Relaxed structures from a DFT study of interstitial C near the interface of SiO2 on the polar faces of 4H-SiC

They can include metastable forms and reference structures, such as a clean host or a free molecule. Learned potentials proposed many of the starting structures, and made any amorphous part.

A periodic cell (C92H8O63Si120, charge -4), relaxed in r2SCAN:
283
Lattice="11.0972 0 0 -0.4268 11.089 0 -0.8096 0.6209 25.9901" pbc="T T T"
C 4.047 4.631 0.631
C 3.188 7.611 0.647
C 7.963 1.024 0.737
C 4.931 1.631 0.654
C 6.163 6.849 0.729
C 8.268 9.018 0.695
C 10.848 0.106 0.767
C 1.938 2.33 0.754
C 9.999 3.039 0.759
C 7.039 3.884 0.773
C 1.085 5.384 0.801
C 9.231 6.042 0.792
C 0.184 8.297 0.799
C 5.308 9.809 0.791
C 2.317 10.538 0.77
Si 0.659 3.627 1.118
Si 6.597 2.171 1.334
Si 3.634 2.908 1.275
Si 5.723 5.106 1.295
Si 2.785 5.849 1.285
Si 7.874 7.293 1.328
Si 4.89 8.074 1.342
Si 1.902 8.798 1.348
Si 7.036 10.312 1.276
Si 1.468 0.653 1.391
Si 8.752 4.303 1.373
Si -0.171 6.572 1.422
Si 9.982 9.491 1.372
Si 4.035 11.04 1.358
Si 9.638 1.373 1.49
C 6.599 2.141 3.23
C 3.625 2.88 3.196
C 0.628 3.587 3.207
C 5.746 5.1 3.215
C 2.778 5.85 3.204
C 7.893 7.302 3.223
C 4.888 8.061 3.229
C 1.91 8.792 3.239
C 7.041 10.299 3.193
C 4.039 11.025 3.242
C 1.472 0.65 3.268
C 9.608 1.378 3.324
C 8.746 4.343 3.251
C -0.208 6.564 3.287
C 10.003 9.508 3.257
Si 5.316 3.379 3.847
Si 2.322 4.107 3.813
Si 7.452 5.578 3.849
Si 6.605 8.553 3.831
Si 6.177 0.42 3.857
Si 3.186 1.167 3.861
Si 0.222 1.909 3.896
Si 8.307 2.623 3.878
Si 10.476 4.813 3.856
Si 4.47 6.326 3.852
Si 1.503 7.058 3.867
Si 9.595 7.782 3.879
Si 3.614 9.293 3.865
Si 0.623 10.014 3.878
Si 8.735 10.744 3.893
C 2.345 4.107 5.739
C 7.454 5.582 5.745
C 6.599 8.549 5.736
C 6.175 0.403 5.752
C 3.188 1.152 5.766
C 0.203 1.881 5.789
C 8.303 2.617 5.763
C 5.322 3.365 5.753
C 10.45 4.833 5.756
C 4.467 6.329 5.751
C 1.494 7.062 5.761
C 9.589 7.791 5.769
C 3.613 9.286 5.761
C 0.625 10.012 5.775
C 8.729 10.741 5.776
Si 1.48 0.656 6.401
Si 9.585 1.383 6.384
Si 6.596 2.124 6.381
Si 3.615 2.88 6.385
Si 0.642 3.614 6.377
Si 8.739 4.347 6.36
Si 5.744 5.098 6.371
Si 2.765 5.827 6.381
Si -0.213 6.558 6.371
Si 7.871 7.31 6.366
Si 4.894 8.053 6.379
Si 1.912 8.782 6.39
Si 10.013 9.516 6.396
Si 7.02 10.265 6.393
Si 4.043 11.008 6.388
C 8.733 4.349 8.242
C 7.867 7.322 8.246
C 1.483 0.66 8.292
C 9.579 1.386 8.263
C 6.587 2.118 8.266
C 3.617 2.878 8.285
C 0.642 3.619 8.263
C 5.737 5.102 8.255
C 2.762 5.834 8.282
C -0.213 6.573 8.252
C 4.893 8.058 8.275
C 1.912 8.79 8.279
C 10.012 9.527 8.279
C 7.018 10.271 8.288
C 4.04 11.011 8.284
Si 9.164 6.098 8.843
Si 7.878 0.911 8.924
Si 4.884 1.643 8.941
Si 1.914 2.393 8.922
Si 10.035 3.106 8.863
Si 7.004 3.851 8.854
Si 4.038 4.602 8.918
Si 1.053 5.338 8.913
Si 6.17 6.824 8.9
Si 3.192 7.56 8.915
Si 0.201 8.297 8.904
Si 8.3 9.04 8.907
Si 5.313 9.778 8.924
Si 2.335 10.518 8.92
Si -0.66 11.257 8.908
C 10.04 3.103 10.725
C 6.996 3.85 10.708
C 9.158 6.108 10.694
C 7.88 0.925 10.839
C 1.913 2.407 10.822
C 4.037 4.61 10.816
C 1.048 5.343 10.823
C 6.17 6.828 10.8
C 3.194 7.571 10.822
C 0.2 8.297 10.788
C 8.295 9.051 10.796
C 5.312 9.784 10.833
C 2.33 10.523 10.81
C -0.665 11.268 10.794
C 4.885 1.64 10.858
Si 8.731 4.355 11.164
Si 1.471 0.676 11.409
Si 5.774 5.078 11.411
Si 2.763 5.842 11.438
Si -0.272 6.565 11.413
Si 7.897 7.297 11.41
Si 1.896 8.799 11.421
Si 10.014 9.536 11.399
Si 7.025 10.281 11.444
Si 9.599 1.431 11.465
Si 6.598 2.176 11.472
Si 3.615 2.894 11.489
Si 0.594 3.611 11.461
Si 4.903 8.057 11.468
Si 4.02 10.998 11.48
C 8.731 4.333 12.896
C 1.48 0.662 13.271
C 5.808 5.071 13.287
C 2.78 5.853 13.338
C -0.29 6.532 13.306
C 7.902 7.27 13.299
C 1.877 8.783 13.305
C 10.014 9.562 13.275
C 7.021 10.274 13.341
C 9.589 1.447 13.427
C 6.613 2.17 13.404
C 3.578 2.905 13.447
C 0.563 3.612 13.397
C 4.914 8.048 13.419
C 4.021 10.971 13.412
Si 9.594 7.814 13.833
Si 5.336 3.405 13.943
Si 10.211 4.793 13.915
Si 7.622 5.447 13.877
Si 4.545 6.288 13.918
Si 1.411 7.054 13.892
Si 0.614 10.036 13.883
Si 8.731 10.783 13.935
Si 6.172 0.424 13.97
Si 3.158 1.14 13.955
Si 0.224 1.867 13.968
Si 8.355 2.853 13.962
Si 2.251 4.178 13.987
Si 6.662 8.515 13.97
Si 3.554 9.207 14.037
C 8.734 4.397 15.218
H 1.266 7.118 15.341
O 9.537 7.952 15.482
O 0.669 10.199 15.54
O 6.046 0.4 15.594
O 2.948 1.02 15.597
O 5.45 3.613 15.601
O 2.063 4.459 15.602
O 4.717 6.161 15.566
O 6.976 8.571 15.615
O 8.734 10.52 15.576
O 0.415 1.65 15.652
O 3.32 8.941 15.675
Si 8.482 9.005 16.125
Si 1.516 0.542 16.21
H 8.724 4.442 16.304
Si 5.146 4.91 16.513
H 10.33 1.716 17.039
Si 2.372 5.126 17.032
Si 6.174 0.743 17.143
O 2.399 6.745 17.116
Si 3.041 8.24 17.121
O 7.383 1.785 17.357
O 3.846 4.595 17.44
O 6.237 5.282 17.65
O 4.827 1.46 17.704
O 8.725 8.959 17.704
O 4.487 8.184 17.841
O 1.191 11.491 17.82
O 9.961 1.512 17.913
O 6.015 10.416 17.904
O 1.366 4.482 18.118
O 2.044 9.094 18.081
Si 8.572 2.149 18.384
O 8.689 3.771 18.512
O 8.892 6.487 18.703
Si 5.528 9.078 18.678
Si 8.354 8 18.942
Si 1.441 10.327 18.945
Si 4.483 2.225 19.092
O 6.742 8.085 19.068
O 2.911 2.568 19.182
Si 5.827 5.045 19.24
O 5.404 3.495 19.392
Si 1.778 3.681 19.474
Si 8.656 5.073 19.477
H 4.804 5.961 19.723
O 0.03 10.033 19.671
O 8.156 1.465 19.794
O 4.827 9.57 20.038
O 0.446 2.97 20.061
O 7.178 5.208 20.124
O 4.918 1.183 20.239
O 2.474 10.674 20.17
O 9.017 8.601 20.273
O 2.337 4.757 20.541
O 9.767 4.871 20.618
Si 4.022 10.803 20.691
Si 10.06 9.695 20.846
Si -0.497 3.616 21.232
Si 8.658 1.198 21.306
O 9.211 10.989 21.328
O 1.002 6.755 21.617
O 9.554 2.49 21.715
Si 1.734 5.328 21.954
O -0.276 9.023 22.097
O 7.325 1.006 22.229
O 4.473 10.79 22.241
O 0.527 4.238 22.321
Si 0.196 7.608 22.73
O 2.952 5.614 22.929
Si 5.59 11.618 23.111
O 9.998 6.735 23.173
O 5.212 1.708 23.847
O 8.826 4.413 24.043
O 1.169 7.882 23.995
O 2.621 1.482 24.344
O 9.748 1.994 24.298
O 3.717 3.721 24.279
O 6.63 8.199 24.318
O 3.953 8.252 24.279
O 2.333 10.066 24.335
O 8.657 10.365 24.328
O 6.12 10.649 24.275
O -0.032 11.19 24.349
Si 9.735 5.763 24.464
O 4.826 5.937 24.47
Si 3.179 5.218 24.583
O 1.411 5.251 24.655
Si 3.988 2.256 24.767
Si 2.439 8.521 24.781
Si 7.262 9.645 24.836
Si 5.248 7.432 24.854
Si 1.471 11.267 24.927
Si 9.604 11.6 24.901
Si 8.791 3.106 25.027
O 7.449 2.098 25.315
O 8.671 6.681 25.343
C 0.186 5.336 25.387
H 1.147 2.901 25.649
H 6.213 4.514 25.667
H -0.643 8.858 25.695
H 4.458 10.428 25.69

A periodic cell (C92H8O63Si120, charge -2), relaxed in r2SCAN:
283
Lattice="11.0972 0 0 -0.4268 11.089 0 -0.8096 0.6209 25.9901" pbc="T T T"
C 4.941 1.659 0.644
C 3.179 7.683 0.645
C 0.95 5.31 0.719
C 6.174 6.844 0.668
C 8.29 9.04 0.715
C 10.869 0.127 0.78
C 7.971 1.05 0.757
C 1.912 2.398 0.791
C 10.034 3.06 0.801
C 7.063 3.909 0.796
C 4.115 4.602 0.798
C 9.192 6.085 0.823
C 0.203 8.305 0.818
C 5.322 9.816 0.79
C 2.334 10.578 0.761
Si 2.774 5.845 0.851
Si 6.601 2.198 1.343
Si 3.643 2.915 1.316
Si 7.85 7.322 1.344
Si 4.88 8.069 1.317
Si 7.042 10.329 1.275
Si 4.053 11.058 1.346
Si 1.487 0.682 1.381
Si 0.636 3.601 1.39
Si 8.757 4.331 1.397
Si 5.757 5.135 1.353
Si -0.205 6.593 1.439
Si 1.923 8.836 1.356
Si 9.999 9.51 1.382
Si 9.647 1.378 1.503
C 6.605 2.161 3.247
C 3.629 2.888 3.239
C 2.735 5.868 3.231
C 7.882 7.327 3.243
C 4.889 8.069 3.22
C 7.043 10.317 3.204
C 4.046 11.043 3.245
C 1.481 0.676 3.275
C 9.614 1.397 3.344
C 0.633 3.62 3.279
C 8.751 4.367 3.28
C 5.76 5.124 3.26
C -0.217 6.585 3.302
C 1.909 8.818 3.255
C 10.01 9.531 3.271
Si 2.357 4.165 3.834
Si 4.425 6.337 3.824
Si 6.593 8.571 3.833
Si 6.178 0.438 3.858
Si 3.197 1.182 3.878
Si 0.227 1.909 3.921
Si 8.308 2.644 3.89
Si 5.32 3.399 3.861
Si 10.462 4.855 3.893
Si 7.45 5.604 3.876
Si 1.517 7.069 3.869
Si 9.589 7.81 3.886
Si 3.618 9.306 3.855
Si 0.631 10.034 3.884
Si 8.734 10.758 3.898
C 6.598 8.571 5.748
C 6.177 0.423 5.765
C 3.191 1.166 5.788
C 0.209 1.903 5.808
C 8.306 2.639 5.783
C 5.325 3.385 5.773
C 2.349 4.122 5.769
C 10.455 4.858 5.786
C 7.462 5.605 5.775
C 4.47 6.351 5.758
C 1.485 7.094 5.785
C 9.588 7.817 5.782
C 3.616 9.305 5.769
C 0.625 10.039 5.79
C 8.73 10.762 5.79
Si 1.488 0.672 6.409
Si 9.587 1.402 6.386
Si 6.594 2.144 6.383
Si 3.619 2.895 6.393
Si 0.652 3.634 6.387
Si 8.741 4.37 6.38
Si 5.74 5.121 6.367
Si 2.767 5.853 6.376
Si -0.211 6.59 6.38
Si 7.873 7.336 6.37
Si 4.892 8.067 6.373
Si 1.91 8.806 6.394
Si 10.017 9.538 6.4
Si 7.021 10.282 6.395
Si 4.044 11.024 6.394
C 1.483 0.675 8.309
C 9.582 1.395 8.27
C 6.59 2.13 8.276
C 3.622 2.887 8.303
C 0.646 3.632 8.276
C 8.737 4.361 8.268
C 5.736 5.116 8.263
C 2.764 5.849 8.294
C -0.213 6.587 8.266
C 7.867 7.339 8.257
C 4.894 8.072 8.281
C 1.913 8.808 8.296
C 10.016 9.541 8.296
C 7.021 10.284 8.3
C 4.043 11.023 8.302
Si 6.997 3.862 8.848
Si 9.165 6.119 8.839
Si 7.88 0.921 8.922
Si 4.891 1.653 8.943
Si 1.915 2.406 8.927
Si 10.042 3.11 8.857
Si 4.04 4.614 8.918
Si 1.057 5.353 8.911
Si 6.168 6.837 8.897
Si 3.195 7.574 8.916
Si 0.203 8.306 8.907
Si 8.302 9.051 8.912
Si 5.315 9.788 8.93
Si 2.338 10.529 8.923
Si -0.659 11.271 8.915
C 10.049 3.095 10.723
C 6.987 3.85 10.706
C 9.162 6.121 10.694
C 7.882 0.924 10.843
C 1.911 2.41 10.838
C 4.044 4.611 10.831
C 1.052 5.346 10.826
C 6.169 6.833 10.805
C 3.198 7.578 10.826
C 0.196 8.299 10.807
C 8.299 9.047 10.815
C 5.315 9.787 10.844
C 2.332 10.529 10.819
C -0.665 11.276 10.815
C 4.888 1.648 10.88
Si 8.733 4.355 11.115
Si 1.476 0.678 11.417
Si 0.602 3.621 11.448
Si 5.773 5.094 11.402
Si 2.77 5.852 11.438
Si -0.256 6.563 11.405
Si 7.884 7.301 11.403
Si 1.901 8.803 11.426
Si 10.016 9.544 11.41
Si 9.589 1.426 11.463
Si 6.609 2.165 11.463
Si 3.609 2.898 11.493
Si 4.903 8.064 11.473
Si 7.024 10.281 11.454
Si 4.025 10.998 11.491
C 8.738 4.337 12.843
C 1.478 0.674 13.278
C 5.816 5.08 13.291
C 2.789 5.866 13.33
C -0.285 6.533 13.313
C 7.902 7.27 13.307
C 1.879 8.796 13.305
C 10.016 9.557 13.285
C 7.022 10.277 13.347
C 6.62 2.176 13.407
C 0.563 3.619 13.394
C 4.918 8.055 13.426
C 4.019 10.977 13.422
C 9.585 1.45 13.45
C 3.589 2.912 13.451
Si 7.638 5.437 13.819
Si 8.357 2.878 13.901
Si 10.2 4.789 13.86
Si 4.547 6.297 13.929
Si 1.427 7.066 13.892
Si 9.597 7.814 13.87
Si 0.618 10.043 13.897
Si 6.17 0.424 13.979
Si 3.161 1.145 13.974
Si 0.229 1.874 13.999
Si 5.343 3.412 13.977
Si 2.258 4.192 13.968
Si 6.66 8.525 13.981
Si 8.73 10.775 13.95
Si 3.552 9.21 14.056
C 8.727 4.405 15.168
H 1.28 7.134 15.339
O 9.535 7.946 15.505
O 0.668 10.208 15.545
O 6.065 0.413 15.595
O 2.95 1.026 15.609
O 5.47 3.624 15.616
O 2.023 4.502 15.555
O 4.742 6.159 15.567
O 6.981 8.56 15.618
O 8.731 10.514 15.586
O 0.43 1.661 15.664
O 3.308 8.919 15.676
Si 1.524 0.54 16.238
Si 8.478 9.004 16.156
H 8.713 4.445 16.254
Si 5.124 4.909 16.542
Si 2.328 5.11 17.012
H 10.361 1.742 17.053
O 2.372 6.727 17.124
Si 3.04 8.218 17.136
Si 6.197 0.73 17.159
O 7.415 1.769 17.347
O 3.8 4.573 17.412
O 4.851 1.443 17.717
O 6.209 5.277 17.674
O 8.728 8.953 17.726
O 4.501 8.149 17.817
O 1.198 11.475 17.837
O 9.981 1.508 17.912
O 6.037 10.385 17.88
O 1.285 4.367 17.991
O 2.058 9.085 18.087
Si 8.595 2.153 18.386
O 8.71 3.779 18.474
O 8.9 6.478 18.714
Si 5.533 9.052 18.664
Si 8.358 7.988 18.969
Si 1.446 10.305 18.968
Si 4.471 2.202 19.104
O 2.892 2.535 19.145
O 6.744 8.063 19.068
Si 5.829 5.028 19.276
O 5.371 3.488 19.4
Si 1.719 3.618 19.371
Si 8.674 5.056 19.476
O 0.03 9.998 19.666
O 8.181 1.494 19.8
H 4.818 5.954 19.769
O 0.429 2.915 20.045
O 4.807 9.556 19.997
O 7.197 5.165 20.131
O 2.469 10.649 20.196
O 4.892 1.169 20.26
O 2.237 4.813 20.318
O 9.017 8.588 20.298
O 9.79 4.842 20.612
Si 4.026 10.774 20.701
Si 10.069 9.684 20.858
Si -0.474 3.59 21.235
Si 8.681 1.196 21.311
O 9.234 10.991 21.315
O 0.955 6.757 21.576
O 9.579 2.481 21.752
Si 1.727 5.342 21.763
O -0.266 9.029 22.116
O 7.348 0.982 22.214
O 4.534 10.717 22.229
O 0.598 4.238 22.28
O 3.056 5.551 22.602
Si 0.201 7.607 22.735
Si 5.631 11.565 23.104
O 9.963 6.774 23.185
O 5.238 1.6 23.866
O 1.237 7.803 23.948
O 5.271 6.044 24.029
O 4.162 3.75 24.102
O 8.796 4.463 24.092
Si 3.754 5.312 24.062
O 4.046 8.305 24.234
O 9.774 2.058 24.332
O 6.729 8.288 24.274
O 2.32 10.027 24.331
O 8.734 10.407 24.35
O 6.198 10.69 24.313
O 0.021 11.283 24.339
O 2.669 1.557 24.357
Si 9.539 5.89 24.472
Si 4.073 2.3 24.736
Si 5.363 7.489 24.761
Si 2.506 8.443 24.772
Si 7.34 9.693 24.85
Si 1.536 11.291 24.901
Si 9.66 11.656 24.908
Si 8.802 3.142 25.067
O 7.461 2.147 25.346
O -0.189 5.643 25.298
C 2.763 5.757 25.398
O 8.503 6.777 25.354
H 1.07 3.059 25.684
H 6.237 4.557 25.689
H -0.621 8.881 25.711
H 4.477 10.442 25.687

A periodic cell (C92H8O63Si120, charge -1, net moment 1 μB), relaxed in r2SCAN:
283
Lattice="11.0972 0 0 -0.4268 11.089 0 -0.8096 0.6209 25.9901" pbc="T T T"
C 4.943 1.651 0.642
C 7.977 1.042 0.748
C 0.961 5.3 0.732
C 6.173 6.832 0.674
C 3.181 7.663 0.651
C 8.288 9.034 0.706
C 10.869 0.118 0.774
C 1.915 2.388 0.79
C 10.036 3.052 0.797
C 7.067 3.895 0.786
C 4.099 4.592 0.82
C 9.197 6.076 0.816
C 0.203 8.296 0.813
C 5.324 9.812 0.784
C 2.335 10.567 0.762
Si 2.765 5.846 1.035
Si 6.608 2.185 1.342
Si 3.646 2.883 1.328
Si 7.858 7.317 1.344
Si 4.885 8.072 1.321
Si 7.045 10.324 1.275
Si 4.054 11.047 1.349
Si 1.482 0.668 1.384
Si 0.63 3.587 1.394
Si 8.763 4.322 1.394
Si 5.775 5.114 1.355
Si -0.208 6.588 1.441
Si 1.918 8.828 1.358
Si 9.998 9.503 1.38
Si 9.649 1.37 1.502
C 6.605 2.155 3.24
C 3.629 2.883 3.232
C 5.755 5.117 3.247
C 2.73 5.87 3.181
C 7.882 7.322 3.236
C 4.89 8.068 3.215
C 1.909 8.814 3.25
C 7.043 10.313 3.199
C 4.046 11.039 3.242
C 1.48 0.671 3.272
C 9.614 1.391 3.339
C 0.631 3.614 3.276
C 8.749 4.362 3.272
C -0.218 6.58 3.299
C 10.008 9.526 3.265
Si 2.352 4.155 3.834
Si 4.431 6.339 3.824
Si 6.596 8.569 3.835
Si 6.179 0.433 3.86
Si 3.195 1.173 3.881
Si 0.225 1.902 3.924
Si 8.309 2.638 3.891
Si 5.322 3.39 3.863
Si 10.459 4.85 3.895
Si 7.452 5.6 3.873
Si 1.506 7.074 3.871
Si 9.587 7.807 3.888
Si 3.617 9.305 3.859
Si 0.628 10.03 3.885
Si 8.734 10.754 3.899
C 4.463 6.347 5.745
C 6.597 8.568 5.743
C 6.177 0.42 5.761
C 3.19 1.166 5.782
C 0.209 1.9 5.804
C 8.305 2.636 5.778
C 5.324 3.382 5.766
C 2.349 4.126 5.757
C 10.452 4.854 5.781
C 7.457 5.601 5.766
C 1.488 7.087 5.775
C 9.588 7.813 5.778
C 3.615 9.304 5.765
C 0.625 10.035 5.785
C 8.73 10.758 5.785
Si 1.486 0.67 6.411
Si 9.586 1.398 6.388
Si 6.594 2.14 6.384
Si 3.619 2.894 6.393
Si 0.649 3.632 6.387
Si 8.738 4.365 6.38
Si 5.738 5.117 6.367
Si 2.766 5.851 6.384
Si -0.213 6.586 6.38
Si 7.872 7.332 6.37
Si 4.891 8.067 6.373
Si 1.911 8.803 6.395
Si 10.016 9.535 6.402
Si 7.021 10.279 6.397
Si 4.044 11.023 6.396
C 1.483 0.673 8.304
C 9.582 1.393 8.266
C 6.589 2.128 8.271
C 3.62 2.886 8.297
C 0.647 3.631 8.27
C 8.736 4.36 8.262
C 5.734 5.115 8.256
C 2.764 5.847 8.29
C -0.213 6.586 8.26
C 7.867 7.337 8.252
C 4.893 8.069 8.275
C 1.912 8.805 8.29
C 10.015 9.539 8.293
C 7.02 10.282 8.296
C 4.042 11.021 8.297
Si 6.997 3.861 8.846
Si 9.165 6.117 8.838
Si 7.88 0.92 8.923
Si 4.89 1.652 8.943
Si 1.915 2.404 8.927
Si 10.042 3.109 8.856
Si 4.04 4.612 8.919
Si 1.056 5.351 8.912
Si 6.168 6.835 8.897
Si 3.194 7.573 8.917
Si 0.203 8.305 8.908
Si 8.301 9.049 8.912
Si 5.315 9.786 8.929
Si 2.337 10.527 8.923
Si -0.66 11.269 8.915
C 10.049 3.095 10.718
C 6.986 3.849 10.701
C 9.162 6.121 10.69
C 7.881 0.923 10.839
C 1.911 2.41 10.834
C 4.043 4.61 10.827
C 1.052 5.346 10.822
C 6.168 6.832 10.8
C 3.197 7.577 10.823
C 0.196 8.298 10.803
C 8.299 9.047 10.811
C 5.314 9.786 10.839
C 2.331 10.528 10.815
C -0.666 11.275 10.812
C 4.887 1.648 10.875
Si 8.733 4.355 11.114
Si 1.475 0.677 11.417
Si 0.602 3.621 11.449
Si 5.773 5.094 11.401
Si 2.769 5.852 11.439
Si -0.256 6.563 11.405
Si 7.884 7.301 11.403
Si 1.901 8.803 11.426
Si 10.015 9.544 11.409
Si 9.589 1.426 11.463
Si 6.608 2.165 11.462
Si 3.608 2.898 11.493
Si 4.903 8.063 11.473
Si 7.024 10.28 11.453
Si 4.025 10.998 11.49
C 8.737 4.338 12.84
C 1.477 0.675 13.276
C 5.816 5.081 13.288
C 2.788 5.866 13.329
C -0.285 6.533 13.311
C 7.902 7.271 13.304
C 1.879 8.796 13.304
C 10.016 9.557 13.282
C 7.022 10.278 13.343
C 9.585 1.452 13.446
C 6.619 2.177 13.403
C 3.588 2.913 13.448
C 0.563 3.62 13.392
C 4.917 8.056 13.423
C 4.019 10.978 13.418
Si 7.638 5.437 13.817
Si 8.357 2.878 13.898
Si 10.2 4.79 13.858
Si 4.547 6.298 13.927
Si 1.426 7.067 13.892
Si 9.597 7.815 13.869
Si 0.618 10.044 13.896
Si 8.729 10.777 13.947
Si 6.17 0.425 13.977
Si 3.161 1.146 13.972
Si 0.228 1.875 13.997
Si 5.343 3.413 13.974
Si 2.258 4.192 13.971
Si 6.66 8.526 13.98
Si 3.553 9.212 14.054
C 8.726 4.405 15.165
H 1.279 7.135 15.339
O 9.535 7.949 15.503
O 0.669 10.21 15.544
O 6.065 0.417 15.593
O 2.951 1.03 15.606
O 5.471 3.625 15.612
O 2.022 4.502 15.559
O 4.744 6.162 15.564
O 6.981 8.564 15.616
O 8.731 10.519 15.582
O 0.428 1.662 15.662
O 3.312 8.924 15.675
Si 1.525 0.543 16.234
Si 8.478 9.009 16.153
H 8.711 4.447 16.25
Si 5.128 4.912 16.538
Si 2.334 5.117 17.013
H 10.367 1.742 17.061
O 2.379 6.733 17.122
Si 3.042 8.226 17.135
Si 6.201 0.737 17.155
O 7.419 1.777 17.341
O 3.806 4.577 17.412
O 4.856 1.452 17.719
O 6.215 5.281 17.668
O 8.729 8.965 17.724
O 4.499 8.163 17.825
O 1.199 11.485 17.835
O 9.986 1.516 17.922
O 6.039 10.396 17.883
O 1.296 4.388 18.009
O 2.055 9.091 18.085
Si 8.596 2.164 18.38
O 8.714 3.789 18.471
O 8.905 6.49 18.71
Si 5.537 9.063 18.666
Si 8.36 7.999 18.964
Si 1.449 10.314 18.963
Si 4.48 2.212 19.103
O 6.747 8.071 19.07
O 2.9 2.544 19.154
Si 5.834 5.039 19.268
O 5.376 3.5 19.404
Si 1.732 3.627 19.379
Si 8.675 5.068 19.468
O 0.035 10.011 19.671
O 8.175 1.512 19.8
H 4.823 5.965 19.761
O 4.824 9.568 20.01
O 0.441 2.931 20.06
O 7.2 5.178 20.128
O 2.475 10.658 20.191
O 4.9 1.182 20.265
O 2.26 4.814 20.345
O 9.019 8.598 20.297
O 9.79 4.856 20.61
Si 4.029 10.786 20.696
Si 10.065 9.7 20.85
Si -0.481 3.603 21.232
Si 8.68 1.21 21.303
O 9.231 11.006 21.314
O 0.957 6.786 21.569
O 9.576 2.495 21.756
Si 1.704 5.361 21.758
O -0.278 9.05 22.123
O 7.351 0.996 22.22
O 4.52 10.738 22.237
O 0.582 4.266 22.29
O 3.001 5.593 22.657
Si 0.191 7.629 22.725
Si 5.629 11.582 23.094
O 9.976 6.772 23.187
O 5.25 1.635 23.863
Si 3.77 5.309 24.048
O 1.219 7.819 23.957
O 4.053 3.738 24.11
O 8.828 4.46 24.098
O 5.266 6.021 24.08
O 9.798 2.054 24.332
O 3.988 8.191 24.26
O 6.713 8.29 24.271
O 2.353 10.044 24.337
O 8.722 10.41 24.34
O 6.178 10.691 24.307
O 0.02 11.251 24.341
O 2.66 1.548 24.357
Si 9.572 5.885 24.474
Si 4.063 2.278 24.738
Si 5.373 7.491 24.778
Si 2.467 8.475 24.777
Si 7.33 9.704 24.843
Si 1.529 11.289 24.906
Si 9.66 11.646 24.902
Si 8.818 3.133 25.062
O 7.477 2.137 25.338
O -0.14 5.657 25.299
O 8.526 6.771 25.35
C 2.793 5.743 25.475
H 1.062 3.032 25.683
H 6.252 4.54 25.679
H -0.624 8.871 25.706
H 4.48 10.444 25.681
